Relaxed structures from a DFT study of O2 on S's site in free-standing monolayer 1T-SnS2

They can include metastable forms and reference structures, such as a clean host or a free molecule. Learned potentials proposed many of the starting structures, and made any amorphous part.

A slab (O2S71Sn36, charge -2), relaxed in r2SCAN+rVV10:
109
Lattice="21.931 0 0 -10.9655 18.9928 0 0 0 19" pbc="T T F"
S 1.921 1.043 7.848
S -0.009 4.269 7.843
S 5.54 1.061 7.92
S 3.711 4.258 7.88
S 7.331 4.255 7.945
S 1.843 7.394 7.928
S 5.516 7.375 7.943
S 9.169 1.044 7.961
S 16.447 1.039 7.992
S 12.803 1.061 7.983
S 14.643 4.232 8.014
S 18.327 4.197 7.993
S 11.021 4.251 7.989
S -1.836 7.361 7.966
S 9.174 7.403 7.987
S 12.821 7.37 8.014
S 16.468 7.372 8.016
S -3.677 10.559 8.007
S 0.011 10.553 7.971
S 3.645 10.559 7.961
S 7.354 10.577 7.987
S 10.969 10.598 8.029
S 14.647 10.58 8.031
S -5.488 13.69 8.016
S -1.838 13.7 7.987
S 1.819 13.681 7.969
S 5.476 13.693 7.982
S 9.157 13.716 8.039
S 7.267 16.848 7.999
S -7.32 16.874 7.983
S -3.637 16.892 7.966
S -0.02 16.897 7.966
S 3.644 16.888 7.965
S 20.117 0.949 8.056
S 12.787 13.756 8.066
S 10.935 16.981 8.17
Sn 1.809 3.18 9.283
Sn 3.74 0.015 9.38
Sn 7.348 0.008 9.422
Sn 10.969 0 9.444
Sn -1.697 3.107 9.405
Sn 5.498 3.186 9.386
Sn 9.16 3.179 9.441
Sn 0.02 6.328 9.378
Sn 3.674 6.324 9.384
Sn 7.335 6.341 9.427
Sn 1.833 9.486 9.426
Sn 5.491 9.488 9.434
Sn -0.004 12.65 9.446
Sn 3.645 12.644 9.441
Sn -1.827 15.824 9.444
Sn 1.808 15.815 9.436
Sn 5.442 15.805 9.443
Sn 0.18 0.21 9.457
Sn 12.819 3.171 9.472
Sn 16.499 3.162 9.485
Sn -3.621 6.29 9.457
Sn 10.989 6.338 9.469
Sn 14.645 6.326 9.483
Sn -5.468 9.485 9.49
Sn -1.821 9.485 9.459
Sn 9.157 9.505 9.471
Sn 12.81 9.502 9.494
Sn 7.299 12.649 9.472
Sn -7.306 12.675 9.507
Sn -3.651 12.656 9.477
Sn 10.981 12.678 9.527
Sn -5.468 15.833 9.46
Sn 9.105 15.802 9.514
Sn -9.131 15.88 9.543
Sn 3.623 18.98 9.451
Sn 7.229 18.968 9.456
O 0.121 2.213 10.152
S 3.62 2.141 10.807
S 1.823 5.228 10.818
S 7.289 2.106 10.885
S 10.993 2.091 10.923
S 14.642 2.081 10.934
S 18.399 2.086 10.921
S -1.728 5.191 10.88
S 5.489 5.28 10.868
S 9.146 5.306 10.918
S 12.814 5.277 10.947
S -3.635 8.385 10.94
S 0.037 8.391 10.895
S 3.635 8.395 10.887
S 7.332 8.423 10.915
S -1.817 11.617 10.933
S 1.825 11.587 10.908
S 5.462 11.603 10.922
S -0.022 14.746 10.917
S 3.64 14.736 10.913
S -3.63 14.762 10.934
S 1.803 17.948 10.916
S 5.39 17.913 10.93
S -5.436 17.989 10.893
S -1.818 17.951 10.909
S -9.001 18.081 10.918
S 16.49 5.28 10.951
S 10.957 8.427 10.952
S 14.663 8.416 10.964
S -5.466 11.607 10.96
S 9.132 11.616 10.955
S 12.81 11.639 10.984
S 7.237 14.734 10.953
S -7.301 14.792 10.973
S 10.976 14.793 11.003
S 8.754 17.808 11.154
O 10.05 18.729 11.157

A slab (O2S71Sn36, charge +2), relaxed in HSE06:
109
Lattice="21.9573 0 0 -10.9787 19.0156 0 0 0 19" pbc="T T F"
S 16.336 1.155 7.628
S 7.252 16.967 7.586
S 1.893 1.056 7.668
S -0.026 4.274 7.675
S 3.666 4.253 7.695
S 5.492 7.399 7.738
S 11.015 10.448 7.729
S 7.334 10.54 7.726
S 5.446 13.715 7.686
S 9.226 13.688 7.699
S 3.622 16.918 7.747
S 20.163 0.944 7.791
S 5.541 1.06 7.753
S 9.157 1.053 7.81
S 12.778 1.071 7.792
S 7.339 4.23 7.755
S 10.991 4.227 7.808
S 18.309 4.22 7.81
S 14.635 4.256 7.832
S -1.866 7.415 7.842
S 1.806 7.413 7.759
S 9.165 7.373 7.77
S -0.049 10.571 7.843
S 3.629 10.557 7.755
S 1.781 13.734 7.799
S -0.029 16.903 7.832
S 12.834 7.391 7.861
S 16.461 7.412 7.905
S -3.702 10.584 7.936
S -1.887 13.731 7.897
S -7.359 16.853 7.941
S -3.685 16.884 7.879
S 14.622 10.612 7.97
S -5.557 13.738 7.994
S 11.04 16.954 7.971
S 12.731 13.853 8.101
Sn 8.984 15.823 8.845
Sn 18.107 0.15 8.925
Sn 1.786 3.183 9.093
Sn 10.997 12.437 9.119
Sn 7.25 12.622 9.135
Sn 5.412 15.807 9.14
Sn 14.585 0.007 9.198
Sn 3.747 0.071 9.2
Sn -1.719 3.147 9.184
Sn 5.483 3.208 9.179
Sn 9.144 3.174 9.248
Sn 16.477 3.224 9.247
Sn -0.003 6.35 9.216
Sn 3.642 6.328 9.177
Sn 7.309 6.331 9.205
Sn 9.126 9.449 9.209
Sn 1.806 9.501 9.242
Sn 5.452 9.479 9.191
Sn 3.615 12.655 9.198
Sn 7.343 0.015 9.276
Sn 10.968 0.005 9.275
Sn 0.164 0.198 9.261
Sn 12.805 3.175 9.269
Sn -3.639 6.321 9.306
Sn 10.979 6.318 9.268
Sn 14.647 6.331 9.332
Sn 12.842 9.448 9.345
Sn -1.842 9.51 9.338
Sn -0.03 12.673 9.303
Sn 1.788 15.836 9.25
Sn -1.846 15.85 9.325
Sn -5.484 9.503 9.397
Sn -3.677 12.683 9.406
Sn -5.487 15.874 9.4
Sn -7.329 12.695 9.492
Sn -9.138 16.006 9.567
O 0.046 2.17 9.932
S 7.3 14.742 10.497
S 5.635 17.957 10.538
S 18.397 2.014 10.592
S 3.615 2.2 10.602
S 1.795 5.219 10.616
S 5.477 5.306 10.643
S 5.48 11.604 10.629
S 9.158 11.684 10.611
S 7.292 2.149 10.68
S 10.987 2.118 10.716
S 14.698 2.077 10.675
S -1.764 5.184 10.69
S 9.131 5.293 10.691
S 12.805 5.265 10.746
S 0.013 8.423 10.721
S 3.647 8.423 10.657
S 7.304 8.471 10.658
S 10.942 8.456 10.714
S 1.841 11.614 10.702
S 0.008 14.794 10.748
S 3.67 14.789 10.653
S -5.47 18.036 10.749
S -1.812 17.981 10.749
S 1.874 17.955 10.7
S 16.499 5.247 10.765
S -3.637 8.407 10.802
S 14.632 8.424 10.825
S -1.82 11.615 10.804
S 12.708 11.614 10.8
S -3.66 14.813 10.831
S -9.019 18.267 10.762
O 9.905 18.396 10.823
S -5.497 11.609 10.886
S -7.342 14.841 10.931
S 9.506 16.919 11.08
S 11.044 15.588 11.414

A slab (O2S71Sn36, charge +1, net moment 1 μB), relaxed in HSE06:
109
Lattice="21.9573 0 0 -10.9787 19.0156 0 0 0 19" pbc="T T F"
S 1.92 1.053 7.795
S -0.008 4.276 7.795
S 5.535 1.066 7.892
S 9.165 1.067 7.931
S 12.797 1.072 7.923
S 16.418 1.082 7.851
S 7.343 4.24 7.922
S 18.325 4.198 7.932
S 3.69 4.252 7.852
S -1.845 7.399 7.935
S 1.84 7.411 7.899
S 5.508 7.406 7.921
S -0.011 10.561 7.945
S 3.664 10.561 7.936
S 7.33 10.552 7.945
S 1.821 13.726 7.934
S 5.489 13.712 7.926
S 9.157 13.685 7.912
S -3.665 16.898 7.944
S -0.009 16.904 7.935
S 3.641 16.901 7.908
S 7.295 16.869 7.872
S 20.156 0.943 7.965
S 10.995 4.24 7.954
S 14.654 4.235 7.957
S 9.171 7.406 7.958
S 12.822 7.406 7.987
S 16.474 7.39 7.982
S -3.673 10.562 7.982
S 10.994 10.575 7.993
S 14.634 10.578 8.011
S -5.509 13.732 7.993
S -1.846 13.727 7.958
S 12.79 13.773 8.026
S -7.338 16.884 7.961
S 10.918 17.004 8.103
Sn 18.179 0.006 9.214
Sn 1.802 3.192 9.226
Sn 3.731 0.022 9.332
Sn 14.595 0.003 9.348
Sn -1.709 3.136 9.315
Sn 5.489 3.189 9.341
Sn 0.011 6.345 9.327
Sn 3.664 6.333 9.341
Sn 5.446 15.823 9.345
Sn 9.104 15.751 9.285
Sn 7.343 0.009 9.377
Sn 10.974 0.004 9.386
Sn 0.184 0.225 9.37
Sn 9.155 3.179 9.39
Sn 12.818 3.18 9.398
Sn 16.5 3.182 9.382
Sn -3.634 6.309 9.398
Sn 7.328 6.342 9.384
Sn 10.99 6.342 9.42
Sn 14.652 6.338 9.427
Sn -5.481 9.5 9.445
Sn -1.83 9.504 9.41
Sn 1.827 9.503 9.38
Sn 5.486 9.493 9.39
Sn 9.157 9.502 9.419
Sn 7.301 12.64 9.383
Sn -3.662 12.676 9.432
Sn -0.011 12.67 9.396
Sn 3.641 12.662 9.385
Sn 10.991 12.67 9.449
Sn -1.836 15.845 9.395
Sn 1.807 15.837 9.376
Sn -5.485 15.854 9.418
Sn 12.818 9.506 9.451
Sn -7.319 12.688 9.464
Sn -9.151 15.889 9.482
O 0.094 2.206 10.052
S 3.594 2.144 10.741
S 18.406 2.034 10.762
S 7.302 2.125 10.818
S 10.992 2.111 10.841
S 14.686 2.089 10.817
S -1.753 5.191 10.8
S 1.806 5.225 10.752
S 5.479 5.282 10.808
S 0.01 8.423 10.826
S 3.65 8.428 10.823
S 7.315 8.453 10.849
S 1.827 11.612 10.84
S 5.482 11.624 10.842
S -0.001 14.789 10.842
S 3.655 14.791 10.824
S 7.308 14.824 10.812
S -5.469 17.99 10.831
S -1.82 17.965 10.84
S 1.841 17.956 10.826
S 5.5 17.954 10.779
S -9.077 18.091 10.839
S 9.149 5.283 10.85
S 12.827 5.272 10.87
S 16.51 5.251 10.862
S -3.631 8.412 10.868
S 14.653 8.441 10.896
S 10.979 8.454 10.884
S -5.482 11.621 10.898
S -1.823 11.614 10.865
S 9.131 11.644 10.862
S 12.803 11.638 10.912
S -7.324 14.828 10.905
S -3.657 14.801 10.866
S 10.911 14.854 10.872
O 10.009 18.763 11.13
S 8.769 17.848 11.205

A slab (O2S71Sn36, charge +1, net moment 1 μB), relaxed in HSE06:
109
Lattice="21.9573 0 0 -10.9787 19.0156 0 0 0 19" pbc="T T F"
S 20 1.047 7.724
S -7.248 16.766 7.709
S 5.497 1.142 7.787
S 16.409 1.061 7.844
S 0.017 4.285 7.757
S 7.401 4.308 7.8
S 18.243 4.264 7.782
S -1.843 7.412 7.842
S -3.622 16.881 7.821
S 1.792 1.03 7.896
S 9.152 1.081 7.851
S 12.788 1.071 7.876
S 14.611 4.249 7.87
S 10.985 4.255 7.89
S 1.858 7.387 7.902
S 9.149 7.434 7.946
S 12.79 7.428 7.928
S 16.441 7.417 7.877
S 0.017 10.548 7.89
S 3.673 10.549 7.945
S -3.663 10.552 7.885
S 14.615 10.579 7.947
S -5.486 13.676 7.883
S -1.813 13.706 7.866
S 1.849 13.717 7.902
S 0.018 16.901 7.866
S 3.659 16.894 7.895
S 7.313 16.873 7.928
S 3.611 4.136 7.999
S 5.474 7.375 7.962
S 7.317 10.568 7.987
S 10.968 10.595 7.997
S 5.499 13.719 7.954
S 12.783 13.736 8.009
S 9.155 13.75 8.012
S 10.952 16.992 8.037
Sn -7.212 18.845 8.9
Sn 20.102 3.176 9.144
Sn 5.64 3.297 9.155
Sn 14.615 0.003 9.329
Sn 18.223 0.01 9.291
Sn 21.755 0.184 9.288
Sn 1.597 3.129 9.348
Sn 9.189 3.182 9.319
Sn 12.814 3.182 9.338
Sn 16.455 3.184 9.286
Sn 18.285 6.336 9.288
Sn -0.031 6.356 9.281
Sn 14.631 6.351 9.344
Sn -1.833 9.505 9.325
Sn -3.639 12.653 9.333
Sn 0.011 12.665 9.335
Sn -5.437 15.786 9.284
Sn -1.799 15.824 9.296
Sn 1.837 15.839 9.339
Sn -3.597 18.98 9.27
Sn 0.016 19.008 9.322
Sn 3.62 6.319 9.403
Sn 7.333 6.392 9.383
Sn 10.985 6.359 9.375
Sn 1.826 9.503 9.368
Sn 5.478 9.511 9.418
Sn 9.146 9.527 9.435
Sn 12.805 9.521 9.419
Sn 16.47 9.5 9.357
Sn -7.3 12.659 9.418
Sn 3.659 12.675 9.388
Sn 7.313 12.693 9.438
Sn 5.476 15.849 9.379
Sn 10.953 12.68 9.485
Sn 12.787 15.768 9.466
Sn 9.138 15.885 9.454
O -0.193 2.188 9.983
S -5.46 17.983 10.629
S 7.231 2.116 10.695
S 18.331 2.148 10.686
S -1.822 5.211 10.686
S 10.957 2.11 10.781
S 14.64 2.125 10.77
S 1.731 5.24 10.787
S 5.474 5.204 10.795
S 9.127 5.261 10.799
S 12.804 5.278 10.804
S 16.473 5.277 10.756
S -3.644 8.416 10.775
S -0.019 8.427 10.779
S 3.634 8.418 10.848
S 14.648 8.44 10.825
S -5.449 11.596 10.82
S -1.819 11.61 10.786
S 1.818 11.613 10.817
S -3.621 14.794 10.758
S 0.003 14.791 10.777
S 3.642 14.8 10.823
S -1.821 17.967 10.756
S 1.818 17.966 10.786
S 5.458 17.994 10.792
S 9.083 18.103 10.805
S 7.3 8.437 10.875
S 10.974 8.44 10.864
S 5.469 11.621 10.868
S 9.121 11.612 10.91
S 12.823 11.626 10.889
S -7.17 14.764 10.853
S 7.29 14.83 10.874
S 10.903 14.781 10.948
O -9.903 18.826 10.965
S 2.578 0.096 11.157
S 2.91 2.113 11.291

A slab (O2S71Sn36, charge +1, net moment 1 μB), relaxed in HSE06:
109
Lattice="21.9573 0 0 -10.9787 19.0156 0 0 0 19" pbc="T T F"
S 1.928 1.034 7.696
S 20.146 0.985 7.734
S 16.323 1.126 7.656
S 0.011 4.295 7.662
S 3.69 4.245 7.776
S 18.307 4.23 7.769
S 14.618 4.259 7.832
S -1.835 7.421 7.831
S 1.849 7.427 7.823
S 5.523 1.052 7.855
S 9.149 1.059 7.895
S 12.772 1.063 7.86
S 7.331 4.234 7.865
S 10.972 4.238 7.879
S 5.505 7.409 7.863
S 9.158 7.408 7.895
S 12.807 7.413 7.895
S 16.469 7.408 7.872
S -3.661 10.579 7.914
S 0.002 10.581 7.893
S 3.672 10.582 7.897
S 7.33 10.57 7.915
S 10.987 10.575 7.933
S 14.641 10.582 7.933
S -1.832 13.738 7.927
S 1.838 13.739 7.916
S 5.511 13.743 7.93
S -7.338 16.878 7.933
S -3.663 16.899 7.923
S -0.001 16.904 7.913
S 3.67 16.895 7.888
S 7.391 16.878 7.938
S -5.496 13.74 7.951
S 9.161 13.732 7.961
S 12.802 13.763 7.98
S 10.912 16.939 8.07
Sn 18.111 0.123 8.945
Sn -1.715 3.145 9.124
Sn 1.784 3.173 9.117
Sn 0.135 0.197 9.204
Sn 16.478 3.221 9.22
Sn 0.01 6.35 9.224
Sn 3.704 0.015 9.292
Sn 14.583 0.008 9.283
Sn 5.474 3.182 9.282
Sn 9.142 3.179 9.337
Sn 12.804 3.186 9.307
Sn -3.634 6.321 9.269
Sn 3.655 6.327 9.268
Sn 7.318 6.338 9.324
Sn 10.981 6.342 9.343
Sn 14.646 6.35 9.318
Sn -1.824 9.51 9.337
Sn 1.833 9.51 9.325
Sn 5.484 9.493 9.343
Sn 7.328 0.009 9.352
Sn 10.964 0.008 9.351
Sn -5.476 9.503 9.358
Sn 9.154 9.496 9.369
Sn 12.824 9.5 9.371
Sn 7.311 12.641 9.39
Sn 11.008 12.644 9.413
Sn -7.31 12.681 9.406
Sn -3.654 12.678 9.387
Sn 0 12.677 9.367
Sn 3.658 12.676 9.367
Sn -1.83 15.848 9.375
Sn 1.821 15.845 9.358
Sn 5.481 15.845 9.37
Sn -9.14 15.871 9.449
Sn -5.48 15.851 9.392
Sn 9.169 15.743 9.456
O 0.051 2.177 9.894
S 18.397 2.031 10.558
S 3.557 2.145 10.671
S 14.701 2.118 10.701
S -1.768 5.171 10.656
S 1.781 5.204 10.654
S 5.461 5.275 10.744
S 16.513 5.25 10.732
S 0.005 8.411 10.748
S 5.576 18.052 10.669
S 7.286 2.132 10.774
S 10.993 2.126 10.782
S 9.145 5.283 10.786
S 12.832 5.274 10.775
S -3.63 8.4 10.772
S 3.641 8.412 10.764
S 7.31 8.438 10.797
S 10.987 8.44 10.813
S 14.662 8.426 10.805
S -5.475 11.608 10.836
S -1.819 11.606 10.817
S 1.832 11.611 10.805
S 5.475 11.6 10.819
S 9.149 11.609 10.838
S -3.651 14.797 10.838
S 0.007 14.795 10.82
S 3.661 14.812 10.816
S -5.495 17.993 10.802
S -1.825 17.973 10.814
S 1.851 17.978 10.79
S -9.164 18.11 10.77
O 9.711 18.842 10.839
S 12.831 11.594 10.853
S 11.021 14.742 10.901
S -7.309 14.818 10.869
S 7.277 14.766 10.86
S 9.056 17.539 11.344

A slab (O2S71Sn36), relaxed in HSE06:
109
Lattice="21.9573 0 0 -10.9787 19.0156 0 0 0 19" pbc="T T F"
S 20.088 1.098 7.638
S 0.017 4.332 7.64
S 1.908 1.039 7.693
S 16.432 1.063 7.846
S 3.681 4.237 7.789
S 18.288 4.271 7.757
S 1.856 7.449 7.821
S -1.836 7.459 7.811
S 5.495 1.034 7.91
S 7.327 4.212 7.896
S 10.982 4.209 7.919
S 14.63 4.231 7.868
S 5.502 7.402 7.882
S 9.155 7.39 7.918
S 12.807 7.396 7.9
S 16.462 7.428 7.857
S -3.662 10.609 7.916
S 0.01 10.614 7.91
S 3.676 10.599 7.935
S 14.638 10.589 7.933
S 9.156 1.041 7.96
S 12.826 1.035 7.964
S 7.326 10.567 7.967
S 10.979 10.561 7.959
S 12.796 13.747 8.007
S -5.5 13.756 7.98
S -1.825 13.764 7.972
S 1.853 13.762 7.993
S 5.514 13.757 8.034
S -7.362 16.878 7.982
S -3.668 16.905 7.984
S 0.021 16.908 8
S 3.716 16.891 8.032
S 9.151 13.739 8.078
S 7.427 16.868 8.125
S 10.883 16.867 8.076
Sn 0.013 0.196 9.104
Sn -1.728 3.182 9.09
Sn 1.746 3.163 9.115
Sn 18.32 0.11 9.211
Sn -3.638 6.34 9.248
Sn 0.007 6.371 9.201
Sn 3.625 0.01 9.342
Sn 5.45 3.168 9.307
Sn 16.51 3.207 9.264
Sn 3.642 6.317 9.274
Sn 7.312 6.32 9.343
Sn 14.656 6.34 9.318
Sn -5.482 9.513 9.349
Sn -1.825 9.53 9.329
Sn 1.836 9.522 9.339
Sn 7.306 0.008 9.41
Sn 10.992 0.007 9.431
Sn 14.678 0.008 9.428
Sn 9.142 3.163 9.376
Sn 12.828 3.167 9.365
Sn 10.986 6.322 9.359
Sn 5.479 9.48 9.375
Sn 9.152 9.478 9.402
Sn 12.827 9.486 9.374
Sn -3.661 12.694 9.409
Sn 0.008 12.695 9.411
Sn 3.674 12.684 9.439
Sn 14.63 12.687 9.423
Sn -5.508 15.86 9.439
Sn -1.828 15.859 9.44
Sn 7.31 12.625 9.481
Sn 11.006 12.623 9.462
Sn 1.852 15.858 9.463
Sn 5.533 15.852 9.534
Sn 12.758 15.874 9.478
Sn 9.174 15.726 9.653
O 0.008 2.189 9.868
O 9.243 18.773 10.305
S 18.424 2.187 10.641
S -1.761 5.218 10.63
S 1.761 5.207 10.645
S 3.517 2.157 10.694
S 16.516 5.287 10.733
S 0.001 8.425 10.742
S 7.269 2.134 10.814
S 10.99 2.132 10.841
S 14.713 2.156 10.794
S 5.447 5.265 10.759
S 9.142 5.273 10.809
S 12.839 5.28 10.796
S -3.632 8.418 10.758
S 3.627 8.391 10.778
S 7.304 8.405 10.822
S 10.996 8.412 10.826
S 14.668 8.42 10.8
S -5.482 11.609 10.843
S -1.826 11.61 10.833
S 1.828 11.603 10.846
S -5.54 17.997 10.849
S -9.304 18.143 10.762
S 5.625 18.056 10.847
S 5.461 11.542 10.882
S 9.16 11.545 10.897
S 12.847 11.549 10.873
S -7.331 14.821 10.893
S -3.665 14.799 10.879
S 0.002 14.794 10.887
S 3.662 14.793 10.927
S -1.837 17.978 10.876
S 1.863 17.985 10.892
S 11.077 14.643 10.982
S 7.261 14.651 10.999
S 9.271 17.505 11.362

A slab (O2S71Sn36, charge +2), relaxed in rev-vdW-DF2:
109
Lattice="22.0974 0 0 -11.0487 19.1369 0 0 0 19" pbc="T T F"
S -7.394 16.907 7.633
S 20.169 1.047 7.705
S 5.532 1.152 7.705
S 12.861 13.669 7.7
S -3.651 16.993 7.72
S 9.224 1.095 7.773
S 12.885 1.077 7.817
S 16.533 1.069 7.798
S 0.024 4.321 7.767
S 7.433 4.331 7.763
S 11.06 4.275 7.83
S 14.717 4.267 7.821
S 18.377 4.285 7.761
S 16.56 7.448 7.831
S -1.852 7.464 7.83
S -3.689 10.622 7.838
S 14.726 10.596 7.825
S -5.532 13.782 7.778
S -1.829 13.801 7.815
S 0.022 17.008 7.803
S 3.695 17.002 7.843
S 1.791 1.072 7.891
S 1.865 7.441 7.898
S 5.501 7.424 7.937
S 12.876 7.447 7.85
S 9.197 7.463 7.889
S 0.014 10.621 7.87
S 3.69 10.62 7.919
S 7.357 10.629 7.931
S 11.019 10.611 7.877
S 1.859 13.806 7.866
S 5.532 13.812 7.902
S 9.206 13.84 7.901
S 7.377 16.988 7.855
S 11.104 17.114 7.95
S 3.626 4.174 7.983
Sn -7.252 19.014 8.893
Sn 12.854 15.71 9.052
Sn 20.235 3.213 9.178
Sn 5.668 3.32 9.162
Sn -5.458 15.902 9.205
Sn -3.608 19.115 9.208
Sn 14.719 0.002 9.311
Sn 18.352 0.013 9.276
Sn 21.915 0.219 9.326
Sn 9.25 3.205 9.294
Sn 12.902 3.197 9.318
Sn 16.567 3.202 9.286
Sn -0.032 6.414 9.32
Sn 11.055 6.387 9.349
Sn 14.729 6.38 9.325
Sn 18.403 6.379 9.302
Sn -1.845 9.573 9.338
Sn 12.886 9.553 9.343
Sn 16.575 9.55 9.329
Sn -3.661 12.737 9.303
Sn 14.748 12.701 9.273
Sn 0.01 12.751 9.34
Sn -1.808 15.932 9.266
Sn 1.853 15.943 9.326
Sn 0.027 19.13 9.288
Sn 1.62 3.186 9.396
Sn 3.647 6.375 9.433
Sn 7.379 6.428 9.383
Sn 1.836 9.574 9.392
Sn 5.509 9.573 9.422
Sn 9.197 9.567 9.401
Sn 11.003 12.71 9.351
Sn 3.68 12.759 9.391
Sn 7.352 12.765 9.403
Sn 5.516 15.949 9.359
Sn 9.192 15.977 9.387
O -0.186 2.216 10.071
S -5.481 18.082 10.6
S 7.273 2.109 10.707
S 18.461 2.147 10.728
S -7.421 15.012 10.667
S -1.843 18.079 10.744
S 11.025 2.114 10.79
S 14.74 2.13 10.793
S 5.517 5.238 10.844
S -1.839 5.258 10.753
S 9.194 5.289 10.82
S 12.888 5.31 10.819
S 16.575 5.31 10.792
S -3.686 8.496 10.814
S -0.025 8.5 10.842
S 14.731 8.51 10.821
S -5.535 11.728 10.796
S -1.852 11.703 10.819
S 12.906 11.731 10.797
S -3.693 14.896 10.75
S -0.014 14.897 10.801
S 3.677 14.901 10.85
S 11.125 14.928 10.775
S 1.834 18.081 10.799
S 5.516 18.098 10.807
S 9.174 18.179 10.809
S 1.749 5.294 10.868
S 3.663 8.489 10.907
S 7.36 8.498 10.904
S 11.056 8.505 10.856
S 1.827 11.702 10.866
S 5.518 11.706 10.897
S 9.21 11.707 10.887
S 7.377 14.918 10.873
O -9.93 18.861 11.006
S 2.628 0.078 11.208
S 2.932 2.122 11.367

A slab (O2S71Sn36, charge +1, net moment 1 μB), relaxed in r2SCAN+rVV10:
109
Lattice="21.931 0 0 -10.9655 18.9928 0 0 0 19" pbc="T T F"
S 1.927 1.034 7.694
S 20.113 0.993 7.718
S 16.307 1.118 7.677
S 0.008 4.293 7.664
S 3.686 4.24 7.784
S 14.599 4.25 7.847
S 18.28 4.228 7.775
S -1.836 7.416 7.838
S 1.846 7.42 7.831
S 5.515 1.048 7.868
S 9.137 1.054 7.914
S 12.757 1.057 7.879
S 7.321 4.225 7.88
S 10.958 4.228 7.895
S 5.496 7.397 7.874
S 9.145 7.393 7.908
S 12.79 7.4 7.908
S 16.446 7.4 7.883
S -3.66 10.568 7.926
S 0 10.571 7.906
S 3.665 10.569 7.909
S 7.318 10.551 7.924
S 10.972 10.556 7.941
S 14.62 10.569 7.944
S -1.832 13.723 7.944
S 1.834 13.723 7.932
S 5.5 13.721 7.938
S -7.33 16.857 7.94
S -3.66 16.878 7.94
S -0.002 16.883 7.934
S 3.664 16.873 7.905
S 7.372 16.852 7.927
S -5.492 13.723 7.963
S 9.146 13.705 7.957
S 12.784 13.743 7.984
S 10.9 16.912 8.048
Sn 18.104 0.116 8.972
Sn -1.717 3.145 9.14
Sn 1.777 3.169 9.134
Sn 0.123 0.195 9.196
Sn 16.46 3.213 9.247
Sn 0.007 6.344 9.244
Sn 3.69 0.013 9.316
Sn 14.572 0.007 9.314
Sn 5.463 3.176 9.309
Sn 12.789 3.179 9.34
Sn -3.632 6.314 9.293
Sn 3.647 6.317 9.293
Sn 14.627 6.339 9.348
Sn 7.315 0.008 9.384
Sn 10.951 0.006 9.387
Sn 9.129 3.172 9.369
Sn 7.307 6.327 9.353
Sn 10.967 6.33 9.373
Sn -5.472 9.491 9.385
Sn -1.824 9.499 9.363
Sn 1.828 9.498 9.352
Sn 5.474 9.478 9.37
Sn 9.14 9.481 9.394
Sn 12.806 9.486 9.398
Sn 7.3 12.622 9.41
Sn 10.99 12.625 9.431
Sn -7.306 12.665 9.433
Sn -3.653 12.663 9.417
Sn -0.002 12.662 9.399
Sn 3.652 12.658 9.397
Sn 9.152 15.725 9.45
Sn -5.479 15.831 9.421
Sn -1.83 15.828 9.41
Sn 1.819 15.825 9.394
Sn 5.477 15.821 9.394
Sn -9.138 15.853 9.463
O 0.044 2.173 9.919
S 18.383 2.029 10.596
S 3.542 2.139 10.709
S 14.686 2.113 10.749
S -1.766 5.165 10.692
S 1.772 5.194 10.69
S 5.588 18.024 10.714
S 7.272 2.128 10.821
S 10.979 2.122 10.832
S 16.493 5.242 10.774
S 5.45 5.266 10.787
S 9.131 5.275 10.832
S 12.816 5.266 10.822
S -3.628 8.389 10.814
S 0.003 8.399 10.789
S 3.633 8.398 10.807
S 7.299 8.425 10.84
S 14.642 8.415 10.849
S -5.5 17.97 10.846
S 1.854 17.955 10.84
S -9.18 18.088 10.796
O 9.653 18.847 10.811
S 10.971 8.428 10.856
S -5.473 11.594 10.88
S -1.82 11.59 10.862
S 1.829 11.594 10.851
S 5.469 11.582 10.86
S 9.135 11.593 10.876
S 12.809 11.58 10.893
S 7.273 14.743 10.892
S 10.996 14.728 10.927
S -7.311 14.802 10.907
S -3.652 14.778 10.885
S 0.005 14.775 10.87
S 3.66 14.792 10.862
S -1.826 17.95 10.864
S 9.039 17.516 11.336
